Relaxed structures from a DFT study of these cases:
- the reaction O-H* + Ru(EtCp)2 → O-Ru(EtCp)* + EtCpH (Ru(EtCp)2 = bis(ethylcyclopentadienyl)ruthenium) at a full inhibitor layer of acetylacetone (enol) (bound by Hacac + OH* → C5H7O2* + H2O; 3.3 per nm²), less one molecule per cell, on amorphous HfO2 with 6.7 OH per nm²
- bis(ethylcyclopentadienyl)ruthenium adsorbed on a full inhibitor layer of acetylacetone (enol) (bound by Hacac + OH* → C5H7O2* + H2O; 3.3 per nm²), less one molecule per cell, on amorphous HfO2 with 6.7 OH per nm²
- the reaction [C5H7O2]* + Ru(EtCp)2 → EtCp* + [C5H7O2]Ru(EtCp)* (Ru(EtCp)2 = bis(ethylcyclopentadienyl)ruthenium) at a full inhibitor layer of acetylacetone (enol) (bound by Hacac + OH* → C5H7O2* + H2O; 3.3 per nm²) on amorphous HfO2 with 6.7 OH per nm²
- the reaction O-H* + Ru(EtCp)2 → O-Ru(EtCp)* + EtCpH (Ru(EtCp)2 = bis(ethylcyclopentadienyl)ruthenium) at a full inhibitor layer of acetylacetone (enol) (bound by Hacac + OH* → C5H7O2* + H2O; 3.3 per nm²) on amorphous HfO2 with 6.7 OH per nm²
- the reaction [C5H7O2]* + Ru(EtCp)2 → EtCp* + [C5H7O2]Ru(EtCp)* (Ru(EtCp)2 = bis(ethylcyclopentadienyl)ruthenium) at a full inhibitor layer of acetylacetone (enol) (bound by Hacac + OH* → C5H7O2* + H2O; 3.3 per nm²), less one molecule per cell, on amorphous HfO2 with 6.7 OH per nm²
- bis(ethylcyclopentadienyl)ruthenium adsorbed on a full inhibitor layer of acetylacetone (enol) (bound by Hacac + OH* → C5H7O2* + H2O; 3.3 per nm²) on amorphous HfO2 with 6.7 OH per nm²

They can include metastable forms and reference structures, such as a clean host or a free molecule. Learned potentials proposed many of the starting structures, and made any amorphous part.

A slab (C34H56Hf28O67Ru), relaxed in r2SCAN+rVV10 with the first 49 atoms held:
186
Lattice="11.0452 0 0 -0.3012 10.8186 0 0 0 35" pbc="T T F"
H 3.936 6.808 6
O 4.147 7.473 6.655
H 0.503 1.544 7.021
H 2.618 3.776 7.005
O 1.034 0.885 7.479
O 1.971 3.436 7.627
H 6.892 8.544 7.691
O 1.544 9.102 7.869
O 9.528 8.735 8.066
Hf 3.057 7.979 8.209
H 4.377 10.627 8.22
O 2.018 6.307 8.3
O 4.565 9.685 8.311
O 6.901 8.257 8.61
Hf -0.088 9.996 8.559
O 10.165 4.413 8.75
Hf 2.333 1.742 8.914
O 4.261 1.958 8.916
Hf 1.026 4.792 8.981
H 6.879 6.044 8.958
O 9.872 0.572 9.287
O 6.962 5.309 9.578
O 7.571 2.533 9.751
Hf 8.725 8.243 9.782
O 1.72 0.124 9.932
Hf 5.617 9.168 10.042
O 1.548 3.061 10.13
Hf 8.717 4.309 10.109
O 3.958 7.954 10.117
Hf 5.618 2.347 10.356
O 9.403 6.454 10.389
O 10.53 9.066 10.431
O 5.564 0.263 10.567
Hf 8.797 1.012 10.78
O 7.66 9.826 10.836
O 0.983 5.385 10.872
O 5.046 4.194 10.951
O 6.887 7.56 10.973
O 9.74 2.813 11.216
Hf 6.206 5.764 11.69
O 1.466 8.172 11.661
Hf 0.733 10.249 11.7
Hf -0.152 6.857 11.828
Hf 0.517 3.438 11.92
O 7.726 4.499 11.956
O 4.279 2.079 12.061
O 6.846 1.814 12.203
Hf 3.387 7.977 12.179
O 5.192 9.052 12.168
O 9.99 0.18 12.235
O 1.021 1.502 12.361
O 4.183 6.153 12.367
O 10.279 5.049 12.579
O 2.796 10.194 12.606
Hf 5.177 0.314 12.688
Hf 4.037 3.958 12.789
O 9.399 8.115 12.778
Hf 7.347 8.691 12.788
O 2.044 4.137 13.15
O 6.783 6.865 13.5
Hf 7.409 3.178 13.602
O 5.778 4.331 13.605
O 6.666 10.448 13.588
O 0.44 9.908 13.707
O 0.407 6.865 13.894
Hf 10.733 1.07 13.962
O -0.069 3.153 14.159
O 8.819 1.754 14.288
O 3.008 8.12 14.275
O 4.384 0.211 14.64
O 3.783 2.814 14.565
Hf 10.249 5.131 14.555
O 8.284 4.755 14.724
Hf 10.112 8.598 14.698
Hf 2.224 10.131 14.702
O 7.936 8.695 14.878
Hf 1.863 3.337 15.032
O 1.503 1.236 15.078
O 6.506 1.864 15.146
Hf 7.903 0.193 15.281
O 3.22 5.313 15.304
H 4.967 6.713 15.267
O 9.616 10.503 15.322
Hf 7.508 6.643 15.443
Hf 1.844 6.864 15.373
O 9.571 6.813 15.579
O 0.778 4.984 15.827
O 0.954 8.665 15.846
Hf 4.711 1.765 15.967
O 5.47 6.504 16.072
O 6.088 10.308 16.627
H 6.377 3.987 16.714
O 3.156 0.197 16.844
O 5.441 3.704 16.751
O 2.983 3.127 16.888
Hf 4.064 5.136 17.075
O 7.537 5.182 17.098
H 0.48 0.372 17.295
O 8.551 0.925 17.313
O 2.776 6.886 17.285
O 7.909 7.805 17.356
H 2.577 2.943 17.745
H 4.068 9.296 17.714
H 0.787 9.622 17.676
C 2.495 0.363 17.942
H 5.278 8.046 17.904
C 6.056 9.981 17.866
H 2.627 7.478 18.023
C 0.811 10.659 18.018
O 5.103 1.573 18.139
C 8.086 5.107 18.239
H 8.244 3.009 18.292
C 8.685 7.456 18.292
C 4.977 9.037 18.252
H 9.604 9.377 18.292
C 8.293 0.521 18.484
O 2.877 4.619 18.849
O 5.232 5.877 18.803
C 8.801 6.157 18.794
C 6.959 10.456 18.809
C 7.922 3.813 18.953
C 9.52 8.517 18.95
H 0.402 10.766 19.02
C 3.033 0.984 19.071
C 4.348 1.473 19.141
H 6.858 3.649 19.139
H 9.915 1.718 19.233
H 10.515 8.124 19.171
H 4.8 9.011 19.327
C 9.182 1.004 19.604
H 9.375 5.994 19.698
H 6.841 10.15 19.841
H 8.476 3.787 19.89
H 9.064 8.834 19.892
H 9.704 0.149 20.037
H 2.437 0.979 19.974
C 2.741 5.14 20.002
C 4.953 6.188 19.999
H 0.649 5.373 20.122
H 1.937 9.364 20.063
H 6.563 7.576 20.181
H 8.592 1.462 20.4
H 5.955 1.643 20.522
C 4.902 1.925 20.462
H 4.851 3.019 20.505
H 1.212 3.79 20.617
C 3.718 5.922 20.615
C 1.436 4.857 20.682
C 6.039 6.847 20.8
H 6.777 6.089 21.079
C 2.107 9.019 21.07
H 4.349 1.515 21.307
H 0.256 7.854 21.539
H 4.133 9.844 21.539
H 3.54 6.298 21.612
H 10.787 1.017 21.735
H 1.417 5.186 21.72
H 5.65 7.313 21.705
C 1.219 8.227 21.855
C 3.272 9.273 21.853
H 2.185 2.104 22.02
H 8.461 10.537 22.253
H 9.412 9.056 22.365
C 0.378 0.914 22.6
C 1.676 1.493 22.748
C 8.778 9.742 22.93
Ru 1.547 10.135 22.872
C 1.824 7.975 23.126
C 3.101 8.63 23.119
H 7.884 9.203 23.248
C 0.063 0.19 23.796
H 3.812 8.638 23.93
C 2.174 1.135 24.036
H 1.508 6.058 23.975
H 0.158 7.159 24.141
C 9.529 10.305 24.131
C 1.25 7.103 24.198
H 3.127 1.423 24.451
H 9.177 0.186 24.668
C 1.18 0.336 24.678
H 9.756 9.501 24.838
C 1.718 7.437 25.607
H 2.798 7.311 25.706
H 0.944 10.743 25.674
H 1.479 8.471 25.856
H 1.242 6.784 26.339

A slab (C34H56Hf28O67Ru), relaxed in r2SCAN+rVV10 with the first 49 atoms held:
186
Lattice="11.0452 0 0 -0.3012 10.8186 0 0 0 35" pbc="T T F"
H 3.936 6.808 6
O 4.147 7.473 6.655
H 0.503 1.544 7.021
H 2.618 3.776 7.005
O 1.034 0.885 7.479
O 1.971 3.436 7.627
H 6.892 8.544 7.691
O 1.544 9.102 7.869
O 9.528 8.735 8.066
Hf 3.057 7.979 8.209
H 4.377 10.627 8.22
O 2.018 6.307 8.3
O 4.565 9.685 8.311
O 6.901 8.257 8.61
Hf -0.088 9.996 8.559
O 10.165 4.413 8.75
Hf 2.333 1.742 8.914
O 4.261 1.958 8.916
Hf 1.026 4.792 8.981
H 6.879 6.044 8.958
O 9.872 0.572 9.287
O 6.962 5.309 9.578
O 7.571 2.533 9.751
Hf 8.725 8.243 9.782
O 1.72 0.124 9.932
Hf 5.617 9.168 10.042
O 1.548 3.061 10.13
Hf 8.717 4.309 10.109
O 3.958 7.954 10.117
Hf 5.618 2.347 10.356
O 9.403 6.454 10.389
O 10.53 9.066 10.431
O 5.564 0.263 10.567
Hf 8.797 1.012 10.78
O 7.66 9.826 10.836
O 0.983 5.385 10.872
O 5.046 4.194 10.951
O 6.887 7.56 10.973
O 9.74 2.813 11.216
Hf 6.206 5.764 11.69
O 1.466 8.172 11.661
Hf 0.733 10.249 11.7
Hf -0.152 6.857 11.828
Hf 0.517 3.438 11.92
O 7.726 4.499 11.956
O 4.279 2.079 12.061
O 6.846 1.814 12.203
Hf 3.387 7.977 12.179
O 5.192 9.052 12.168
O 9.989 0.18 12.235
O 1.02 1.5 12.359
O 4.183 6.153 12.37
O 10.278 5.049 12.575
O 2.797 10.193 12.605
Hf 5.176 0.314 12.689
Hf 4.037 3.958 12.79
O 9.399 8.115 12.779
Hf 7.346 8.692 12.788
O 2.045 4.136 13.151
O 6.783 6.865 13.498
Hf 7.409 3.178 13.602
O 5.778 4.33 13.608
O 6.666 10.448 13.589
O 0.441 9.907 13.707
O 0.409 6.864 13.893
Hf 10.732 1.071 13.961
O -0.07 3.153 14.155
O 8.818 1.754 14.293
O 3.006 8.12 14.277
O 4.381 0.214 14.64
O 3.782 2.816 14.572
Hf 10.248 5.132 14.55
O 8.285 4.753 14.72
Hf 10.111 8.597 14.698
Hf 2.224 10.129 14.702
O 7.934 8.695 14.88
Hf 1.862 3.337 15.033
O 1.5 1.24 15.075
O 6.505 1.865 15.149
H 4.966 6.681 15.246
Hf 7.902 0.192 15.284
O 3.223 5.316 15.31
O 9.615 10.502 15.318
Hf 7.506 6.641 15.44
Hf 1.843 6.861 15.375
O 9.569 6.812 15.574
O 0.777 4.983 15.819
O 0.953 8.662 15.849
Hf 4.711 1.765 15.971
O 5.465 6.5 16.06
O 6.075 10.318 16.619
H 6.373 3.987 16.715
O 3.14 0.199 16.839
O 5.438 3.699 16.76
O 2.97 3.144 16.898
Hf 4.069 5.139 17.083
O 7.533 5.172 17.08
H 0.467 0.448 17.269
O 8.555 0.893 17.327
O 2.752 6.86 17.303
O 7.907 7.788 17.362
H 0.72 9.671 17.617
H 4.039 9.313 17.686
H 2.573 2.962 17.759
C 2.472 0.363 17.932
H 5.241 8.053 17.852
C 6.032 9.979 17.855
H 2.586 7.438 18.049
C 0.773 10.699 17.985
O 5.082 1.568 18.146
H 8.468 3.005 18.202
C 8.129 5.075 18.196
C 4.945 9.038 18.22
C 8.701 7.43 18.28
H 9.589 9.365 18.32
C 8.28 0.493 18.497
O 5.272 5.923 18.765
C 8.849 6.123 18.75
C 6.933 10.439 18.808
C 8.034 3.754 18.866
O 2.96 4.591 18.912
H 6.981 3.48 18.981
C 9.522 8.489 18.957
H 0.359 10.795 18.986
C 3.013 0.962 19.072
C 4.322 1.463 19.144
H 10.522 8.103 19.165
H 9.898 1.678 19.264
H 4.766 8.99 19.294
C 9.165 0.962 19.626
H 9.46 5.947 19.626
H 8.536 3.742 19.832
H 6.802 10.129 19.837
H 9.068 8.775 19.911
H 1.557 9.099 19.915
H 2.414 0.95 19.974
C 5.037 6.233 19.97
H 6.64 7.64 20.038
H 9.691 0.105 20.05
C 2.9 5.049 20.098
H 8.575 1.411 20.427
H 4.96 3.021 20.436
H 0.803 4.859 20.407
C 4.869 1.93 20.462
H 5.875 1.525 20.593
C 3.857 5.895 20.653
C 6.119 6.964 20.714
C 1.732 4.578 20.912
C 1.842 8.847 20.925
H 1.752 3.486 20.953
H 6.857 6.237 21.069
H 3.73 10.01 21.21
H 0.428 1.484 21.255
H 4.234 1.645 21.302
H 0.222 7.449 21.584
H 5.719 7.502 21.575
C 2.993 9.332 21.614
H 3.723 6.243 21.667
C 1.134 7.981 21.813
H 1.733 4.983 21.922
C 0.487 1.038 22.236
H 9.403 10.571 22.301
Ru 1.202 9.975 22.687
C 10.591 0.119 22.792
C 2.997 8.76 22.922
H 2.35 1.931 23.109
C 1.845 7.916 23.056
C 1.5 1.274 23.216
H 9.459 8.184 23.631
H 3.742 8.937 23.684
H 1.776 6.021 24.016
H 8.155 9.323 23.957
C 10.708 10.596 24.117
C 1.491 7.06 24.232
C 1.178 0.495 24.371
H 0.404 7.05 24.351
C 8.978 8.772 24.416
H 8.549 8.085 25.146
C 9.976 9.714 25.08
H 1.744 0.465 25.29
H 3.241 7.374 25.477
C 2.158 7.493 25.532
H 1.949 8.543 25.743
H 10.703 9.139 25.659
H 9.446 10.344 25.805
H 1.802 6.895 26.371

A slab (C34H56Hf28O67Ru), relaxed in r2SCAN+rVV10 with the first 49 atoms held:
186
Lattice="11.0452 0 0 -0.3012 10.8186 0 0 0 35" pbc="T T F"
H 3.936 6.808 6
O 4.147 7.473 6.655
H 0.503 1.544 7.021
H 2.618 3.776 7.005
O 1.034 0.885 7.479
O 1.971 3.436 7.627
H 6.892 8.544 7.691
O 1.544 9.102 7.869
O 9.528 8.735 8.066
Hf 3.057 7.979 8.209
H 4.377 10.627 8.22
O 2.018 6.307 8.3
O 4.565 9.685 8.311
O 6.901 8.257 8.61
Hf -0.088 9.996 8.559
O 10.165 4.413 8.75
Hf 2.333 1.742 8.914
O 4.261 1.958 8.916
Hf 1.026 4.792 8.981
H 6.879 6.044 8.958
O 9.872 0.572 9.287
O 6.962 5.309 9.578
O 7.571 2.533 9.751
Hf 8.725 8.243 9.782
O 1.72 0.124 9.932
Hf 5.617 9.168 10.042
O 1.548 3.061 10.13
Hf 8.717 4.309 10.109
O 3.958 7.954 10.117
Hf 5.618 2.347 10.356
O 9.403 6.454 10.389
O 10.53 9.066 10.431
O 5.564 0.263 10.567
Hf 8.797 1.012 10.78
O 7.66 9.826 10.836
O 0.983 5.385 10.872
O 5.046 4.194 10.951
O 6.887 7.56 10.973
O 9.74 2.813 11.216
Hf 6.206 5.764 11.69
O 1.466 8.172 11.661
Hf 0.733 10.249 11.7
Hf -0.152 6.857 11.828
Hf 0.517 3.438 11.92
O 7.726 4.499 11.956
O 4.279 2.079 12.061
O 6.846 1.814 12.203
Hf 3.387 7.977 12.179
O 5.192 9.052 12.168
O 9.989 0.18 12.236
O 1.02 1.5 12.36
O 4.183 6.153 12.369
O 10.279 5.049 12.576
O 2.797 10.193 12.606
Hf 5.175 0.313 12.689
Hf 4.037 3.958 12.79
O 9.399 8.115 12.778
Hf 7.347 8.693 12.787
O 2.044 4.136 13.15
O 6.782 6.866 13.497
Hf 7.408 3.177 13.603
O 5.778 4.33 13.607
O 6.665 10.448 13.589
O 0.44 9.907 13.707
O 0.408 6.864 13.893
Hf 10.733 1.071 13.963
O -0.069 3.153 14.157
O 8.818 1.753 14.294
O 3.007 8.119 14.275
O 4.381 0.211 14.643
O 3.782 2.814 14.569
Hf 10.249 5.132 14.552
O 8.286 4.754 14.718
Hf 10.112 8.597 14.698
Hf 2.222 10.127 14.704
O 7.936 8.696 14.879
Hf 1.862 3.338 15.033
O 1.502 1.237 15.079
O 6.505 1.864 15.148
H 4.968 6.682 15.24
Hf 7.903 0.192 15.283
O 3.219 5.312 15.303
O 9.617 10.502 15.321
Hf 7.507 6.642 15.439
Hf 1.843 6.861 15.375
O 9.569 6.813 15.576
O 0.776 4.983 15.825
O 0.954 8.663 15.846
Hf 4.71 1.764 15.97
O 5.466 6.497 16.055
O 6.082 10.316 16.625
H 6.377 3.983 16.711
O 5.441 3.699 16.754
O 3.144 0.194 16.85
O 2.976 3.138 16.895
Hf 4.07 5.137 17.075
O 7.538 5.17 17.079
H 0.471 0.324 17.287
O 8.561 0.897 17.325
O 2.767 6.873 17.292
O 7.891 7.787 17.359
H 4.046 9.318 17.713
H 0.793 9.59 17.707
H 2.575 2.954 17.754
H 5.251 8.056 17.842
C 2.483 0.351 17.948
C 6.04 9.983 17.862
H 2.617 7.465 18.029
C 0.803 10.635 18.025
O 5.084 1.572 18.143
H 8.413 2.999 18.214
C 8.137 5.08 18.193
C 4.961 9.035 18.23
C 8.695 7.436 18.272
H 9.63 9.345 18.279
C 8.286 0.505 18.497
C 8.862 6.13 18.737
O 5.273 5.902 18.763
C 6.936 10.456 18.814
C 8.027 3.769 18.883
O 2.937 4.612 18.886
H 6.97 3.534 19.038
C 9.486 8.509 18.957
H 0.388 10.761 19.023
C 3.016 0.978 19.078
C 4.324 1.485 19.143
H 9.921 1.678 19.256
H 10.452 8.121 19.286
H 4.798 8.971 19.305
C 9.176 0.975 19.622
H 9.474 5.959 19.613
H 8.562 3.757 19.831
H 8.943 8.865 19.836
H 6.806 10.15 19.845
H 2.417 0.977 19.98
C 5.027 6.218 19.964
H 9.685 0.114 20.058
C 2.853 5.099 20.058
H 6.64 7.612 20.051
H 1.479 9.092 20.206
H 0.763 5.232 20.347
H 8.587 1.441 20.415
H 4.913 3.067 20.426
C 4.872 1.973 20.454
H 5.896 1.611 20.568
C 3.829 5.912 20.63
H 1.436 3.658 20.72
C 6.116 6.927 20.717
C 1.614 4.731 20.819
H 6.851 6.19 21.055
H 3.807 10.071 21.101
C 1.924 8.875 21.165
H 4.265 1.661 21.304
H 3.685 6.273 21.639
H 5.723 7.456 21.586
C 3.167 9.392 21.643
H 10.806 0.912 21.836
H 1.661 5.015 21.869
H 0.451 7.484 22.124
H 9.569 8.911 22.119
H 8.482 10.3 22.12
C 1.381 8.03 22.18
H 2.121 2.085 22.392
H 5.757 10.367 22.464
C 0.339 0.767 22.736
C 8.841 9.46 22.718
H 7.987 8.808 22.911
C 1.595 1.387 23.026
C 3.405 8.874 22.958
Ru 1.564 10.044 22.972
C 2.292 8.028 23.283
C 5.357 10.395 23.481
H 4.991 0.438 23.551
H 5.292 8.258 23.716
C 4.609 9.112 23.817
C 10.729 10.739 23.838
C 9.475 9.938 24.017
H 2.166 7.489 24.211
H 6.196 10.549 24.16
C 2.025 0.933 24.311
H 8.751 10.545 24.574
H 9.705 9.08 24.656
C 1.035 0.031 24.807
H 2.935 1.218 24.816
H 4.296 9.122 24.865
H 0.766 10.326 25.752

A slab (C20H38Hf28O67), relaxed in r2SCAN+rVV10 with the first 49 atoms held:
153
Lattice="11.0452 0 0 -0.3012 10.8186 0 0 0 30" pbc="T T F"
H 3.936 6.808 6
O 4.147 7.473 6.655
H 0.503 1.544 7.021
H 2.618 3.776 7.005
O 1.034 0.885 7.479
O 1.971 3.436 7.627
H 6.892 8.544 7.691
O 1.544 9.102 7.87
O 9.528 8.735 8.066
Hf 3.057 7.979 8.209
H 4.377 10.627 8.22
O 2.018 6.307 8.3
O 4.565 9.685 8.312
O 6.901 8.257 8.61
Hf -0.088 9.996 8.559
O 10.165 4.413 8.75
Hf 2.333 1.742 8.914
O 4.261 1.958 8.916
Hf 1.026 4.792 8.981
H 6.879 6.044 8.958
O 9.872 0.572 9.287
O 6.962 5.309 9.578
O 7.571 2.533 9.751
Hf 8.725 8.243 9.782
O 1.72 0.124 9.932
Hf 5.617 9.168 10.042
O 1.548 3.061 10.13
Hf 8.717 4.309 10.109
O 3.958 7.954 10.117
Hf 5.618 2.347 10.356
O 9.403 6.454 10.389
O 10.53 9.066 10.431
O 5.564 0.263 10.567
Hf 8.797 1.012 10.78
O 7.66 9.826 10.836
O 0.983 5.385 10.872
O 5.046 4.194 10.951
O 6.887 7.56 10.973
O 9.74 2.813 11.216
Hf 6.206 5.764 11.69
O 1.466 8.172 11.661
Hf 0.733 10.249 11.7
Hf -0.152 6.857 11.828
Hf 0.517 3.438 11.92
O 7.726 4.499 11.956
O 4.279 2.079 12.061
O 6.846 1.814 12.203
Hf 3.387 7.977 12.179
O 5.192 9.052 12.168
O 9.988 0.181 12.236
O 1.02 1.5 12.361
O 4.183 6.152 12.369
O 10.279 5.048 12.575
O 2.797 10.193 12.607
Hf 5.177 0.313 12.689
Hf 4.037 3.958 12.79
O 9.398 8.115 12.777
Hf 7.346 8.694 12.787
O 2.043 4.135 13.151
O 6.78 6.867 13.497
Hf 7.41 3.176 13.603
O 5.778 4.327 13.608
O 6.666 10.448 13.593
O 0.44 9.908 13.706
O 0.406 6.863 13.89
Hf 10.733 1.07 13.964
O -0.07 3.152 14.158
O 8.819 1.752 14.297
O 3.009 8.118 14.274
O 4.382 0.211 14.644
O 3.78 2.814 14.57
Hf 10.248 5.131 14.55
O 8.285 4.754 14.714
Hf 10.112 8.597 14.697
Hf 2.222 10.127 14.704
O 7.935 8.696 14.879
Hf 1.861 3.336 15.035
O 1.502 1.235 15.083
O 6.507 1.862 15.153
Hf 7.905 0.188 15.289
O 3.219 5.312 15.301
H 4.963 6.712 15.256
O 9.618 10.5 15.321
Hf 7.505 6.644 15.438
Hf 1.843 6.86 15.369
O 9.567 6.813 15.574
O 0.775 4.983 15.825
O 0.955 8.661 15.84
Hf 4.712 1.765 15.968
O 5.464 6.505 16.063
O 6.091 10.305 16.632
O 5.437 3.707 16.749
H 6.373 3.991 16.71
O 3.151 0.191 16.854
O 2.974 3.143 16.9
Hf 4.066 5.14 17.073
O 7.534 5.175 17.074
H 0.478 0.278 17.349
O 8.575 0.888 17.336
O 2.77 6.883 17.283
O 7.897 7.793 17.36
H 4.068 9.277 17.681
H 0.842 9.548 17.717
H 2.568 2.952 17.755
H 5.286 8.047 17.939
C 6.046 9.985 17.872
C 2.504 0.332 17.961
H 2.618 7.487 18.01
O 5.097 1.575 18.132
C 0.838 10.585 18.059
H 8.529 3.013 18.179
C 8.156 5.078 18.176
C 8.702 7.438 18.27
C 4.963 9.042 18.252
H 9.601 9.366 18.309
C 8.297 0.499 18.51
C 8.878 6.128 18.721
C 8.086 3.755 18.844
O 5.268 5.883 18.775
C 6.941 10.457 18.824
O 2.908 4.638 18.887
H 7.039 3.463 18.966
C 9.494 8.506 18.964
C 3.039 0.975 19.081
C 4.34 1.498 19.135
H 0.444 10.673 19.068
H 10.478 8.127 19.244
H 9.967 1.621 19.271
H 4.757 9.045 19.323
C 9.177 0.973 19.643
H 9.498 5.953 19.59
H 8.596 3.753 19.806
H 8.978 8.822 19.875
H 6.801 10.16 19.855
H 2.441 0.988 19.982
C 2.81 5.159 20.042
C 5.018 6.215 19.969
H 9.625 0.115 20.146
H 6.628 7.602 20.105
H 0.702 5.166 20.223
H 8.586 1.508 20.388
C 4.89 2.019 20.431
H 4.975 3.108 20.358
H 5.898 1.623 20.571
C 3.791 5.971 20.611
C 6.133 6.864 20.736
C 1.562 4.819 20.801
H 1.474 3.732 20.875
H 6.882 6.103 20.971
H 4.265 1.77 21.287
H 3.652 6.328 21.622
H 5.784 7.318 21.663
H 1.539 5.259 21.797

A slab (C34H56Hf28O67Ru), relaxed in r2SCAN+rVV10 with the first 49 atoms held:
186
Lattice="11.0452 0 0 -0.3012 10.8186 0 0 0 35" pbc="T T F"
H 3.936 6.808 6
O 4.147 7.473 6.655
H 0.503 1.544 7.021
H 2.618 3.776 7.005
O 1.034 0.885 7.479
O 1.971 3.436 7.627
H 6.892 8.544 7.691
O 1.544 9.102 7.869
O 9.528 8.735 8.066
Hf 3.057 7.979 8.209
H 4.377 10.627 8.22
O 2.018 6.307 8.3
O 4.565 9.685 8.311
O 6.901 8.257 8.61
Hf -0.088 9.996 8.559
O 10.165 4.413 8.75
Hf 2.333 1.742 8.914
O 4.261 1.958 8.916
Hf 1.026 4.792 8.981
H 6.879 6.044 8.958
O 9.872 0.572 9.287
O 6.962 5.309 9.578
O 7.571 2.533 9.751
Hf 8.725 8.243 9.782
O 1.72 0.124 9.932
Hf 5.617 9.168 10.042
O 1.548 3.061 10.13
Hf 8.717 4.309 10.109
O 3.958 7.954 10.117
Hf 5.618 2.347 10.356
O 9.403 6.454 10.389
O 10.53 9.066 10.431
O 5.564 0.263 10.567
Hf 8.797 1.012 10.78
O 7.66 9.826 10.836
O 0.983 5.385 10.872
O 5.046 4.194 10.951
O 6.887 7.56 10.973
O 9.74 2.813 11.216
Hf 6.206 5.764 11.69
O 1.466 8.172 11.661
Hf 0.733 10.249 11.7
Hf -0.152 6.857 11.828
Hf 0.517 3.438 11.92
O 7.726 4.499 11.956
O 4.279 2.079 12.061
O 6.846 1.814 12.203
Hf 3.387 7.977 12.179
O 5.192 9.052 12.168
O 9.996 0.163 12.218
O 1.022 1.501 12.377
O 4.157 6.136 12.405
O 10.285 5.046 12.577
O 2.81 10.173 12.612
Hf 5.187 0.312 12.685
O 9.402 8.135 12.728
Hf 4.026 3.935 12.792
Hf 7.346 8.702 12.767
O 2.044 4.106 13.204
O 6.869 6.834 13.388
Hf 7.423 3.186 13.626
O 5.762 4.3 13.631
O 6.624 10.456 13.596
O 0.462 9.9 13.707
Hf 10.688 1.036 13.949
O 0.425 6.916 13.871
O 10.927 3.119 14.18
O 8.774 1.69 14.265
O 3.076 8.134 14.322
Hf 10.293 5.168 14.539
O 4.326 0.399 14.592
Hf 10.092 8.565 14.645
O 8.338 4.687 14.74
Hf 2.249 10.174 14.691
O 3.714 3.01 14.784
O 7.945 8.714 14.824
O 1.449 1.17 15.105
Hf 1.765 3.197 15.097
H 4.867 7.397 15.134
Hf 7.91 0.122 15.295
O 6.517 1.95 15.283
O 9.626 10.476 15.312
Hf 7.376 6.584 15.372
O 9.558 6.81 15.502
Hf 1.876 6.978 15.477
O 0.972 5.044 15.636
O 5.475 6.941 15.726
O 0.972 8.67 15.877
Hf 4.763 1.825 16.072
O 5.991 10.166 16.466
O 3.225 0.249 16.825
H 5.478 4.286 16.958
O 7.002 5.123 16.953
O 4.681 3.739 17.141
O 2.822 6.371 17.089
O 8.469 0.707 17.318
O 2.186 3.192 17.257
O 7.85 7.571 17.263
H 0.648 0.155 17.42
H 3.972 9.045 17.451
H 5.122 7.76 17.623
C 5.99 9.66 17.643
H 9.946 8.815 17.7
H 1.466 2.827 17.783
H 7.851 2.726 17.852
C 7.81 4.836 17.898
C 8.794 7.058 17.941
H 1.012 9.436 17.864
C 2.697 0.198 18.011
C 4.87 8.761 17.992
O 5.316 1.377 18.127
C 1.015 10.491 18.141
Hf 3.214 4.857 18.284
C 8.837 5.703 18.291
C 8.262 0.082 18.413
C 9.85 8.003 18.42
C 7.584 3.523 18.552
H 10.806 7.498 18.554
C 6.986 9.934 18.585
H 6.518 3.405 18.749
H 9.606 5.374 18.978
H 10.511 3.385 19.136
O 4.862 5.9 19.13
H 4.678 8.718 19.063
C 3.388 0.543 19.158
C 4.713 1.003 19.169
H 0.644 10.607 19.158
H 10.086 0.787 19.268
H 6.898 7.312 19.409
H 9.554 8.455 19.372
H 8.152 3.405 19.468
H 6.933 9.434 19.539
C 9.094 0.486 19.593
O 1.839 5.146 19.617
H 1.701 7.44 19.882
H 2.906 0.349 20.105
H 8.636 1.349 20.084
O 3.876 3.532 20.052
C 10.683 3.279 20.199
C 5.564 5.861 20.195
H 1.461 1.963 20.318
H 8.868 10.504 20.331
H 6.169 0.139 20.418
C 6.573 6.956 20.38
C 5.484 0.986 20.453
H 6.088 1.889 20.548
H 10.131 6.913 20.726
C 0.675 2.499 20.828
C 1.218 7.677 20.839
H 0.917 8.735 20.796
H 6.106 7.794 20.908
H 7.425 6.623 20.973
C 4.459 3.875 21.111
H 8.977 4.456 21.1
H 4.032 7.631 21.107
C 9.863 3.853 21.239
Ru 0.725 4.714 21.202
C 5.391 4.924 21.202
C 0.062 6.767 21.165
H 4.833 0.871 21.315
H 3.429 9.11 21.781
C 2.155 7.449 21.987
C 3.516 8.034 21.985
H 2.31 0.412 22.1
H 5.949 5.045 22.122
H 3.548 2.26 22.176
C 0.483 2.577 22.235
C 4.112 3.162 22.389
C 10.414 3.42 22.477
C 0.221 6.289 22.5
H 0.4 10.66 22.528
C 1.566 0.394 22.899
C 1.569 6.658 22.926
H 4.997 2.928 22.983
H 3.479 3.836 22.976
H 10.469 6.069 23.199
C 4.329 7.795 23.246
H 5.317 8.253 23.17
C 1.173 1.807 23.323
H 4.47 6.726 23.418
H 10.043 3.675 23.46
H 2.051 2.34 23.691
H 1.692 10.656 23.735
H 2.019 6.355 23.863
H 3.831 8.217 24.122
H 0.483 1.751 24.17
